Relaxed structures: Fm-3m ThGe(100) on Fm-3m ThSe(100)

1 cell of ThGe(100) on 1 of ThSe(100), with [01-1] along [011]; the film is strained by −2.4% and −2.4% in the plane and +0.5% along its normal. The learned potential PET-MAD placed the film on the substrate, for up to three pairs of terminations. DFT then relaxed up to 6 Å on each side of the interface, with the rest of the substrate held and the rest of the film rigid, and the same atoms of each slab alone.

The interface (4 Ge, 4 Se and 8 Th atoms), relaxed in r2SCAN+rVV10:
16
Lattice="4.1905 0 0 0 4.1905 0 0 0 34.56" pbc="T T F"
Se 0.02 4.12 6.522
Th 2.115 2.022 7.128
Th 0.011 4.158 9.617
Se 2.107 2.063 9.982
Se 0.037 0.081 12.632
Th 2.134 2.18 12.924
Th 0.08 0.211 15.734
Se 2.176 2.309 15.908
Ge 0.087 0.236 18.741
Th 2.183 2.333 18.917
Th 0.088 0.244 21.893
Ge 2.184 2.339 21.895
Th 2.186 2.341 24.929
Ge 0.087 0.247 24.955
Th 0.095 0.244 27.897
Ge 2.192 2.338 28.093

The strained slab of Fm-3m ThGe(100) alone (4 Ge and 4 Th atoms), relaxed in r2SCAN+rVV10:
8
Lattice="4.1905 0 0 0 4.1905 0 0 0 22.4" pbc="T T F"
Ge 0.096 0.278 6.573
Th 2.192 2.373 6.683
Th 0.095 0.278 9.659
Ge 2.191 2.374 9.653
Ge 0.093 0.279 12.716
Th 2.191 2.372 12.69
Th 0.1 0.276 15.658
Ge 2.197 2.37 15.854
